Relaxed surfaces of Cu2GaAlO4 (P-3m1)

Miller indices refer to the conventional cell with roughly a = 2.9 Å, c = 11.4 Å. A slab's termination, or an adsorbate's site, needn't be the most stable one. Unless it was free, the lattice is the bulk crystal's, which may come from another functional.

A (10-10) slab (5 Al, 10 Cu, 5 Ga and 20 O atoms), relaxed in r2SCAN:
40
Lattice="2.9049 0 0 0 11.3757 0 0 0 25.8798" pbc="T T F"
O 0 10.353 6.955
Cu 0 8.496 7.113
O 0 6.642 7.221
Ga 1.452 11.17 7.809
Al 1.452 5.912 8.041
O 0 1.013 8.557
Cu 0 2.875 8.766
O 0 4.75 8.756
O 1.452 10.368 9.575
O 1.452 6.66 9.717
Cu 1.452 8.518 9.661
Ga 0 0.047 10.359
Al 0 5.669 10.477
O 1.452 1.038 11.219
Cu 1.452 2.88 11.251
O 1.452 4.728 11.286
O 0 6.64 12.124
Cu 0 8.508 12.095
O 0 10.369 12.083
Ga 1.452 0 12.94
Al 1.452 5.688 12.94
O 0 1.007 13.797
Cu 0 2.868 13.785
O 0 4.735 13.755
O 1.452 6.648 14.594
Cu 1.452 8.495 14.629
O 1.452 10.337 14.661
Al 0 5.707 15.403
Ga 0 11.329 15.521
Cu 1.452 2.858 16.219
O 1.452 4.716 16.163
O 1.452 1.008 16.305
O 0 6.626 17.124
Cu 0 8.5 17.114
O 0 10.362 17.323
Al 1.452 5.464 17.839
Ga 1.452 0.206 18.071
O 0 4.734 18.658
Cu 0 2.88 18.767
O 0 1.023 18.925
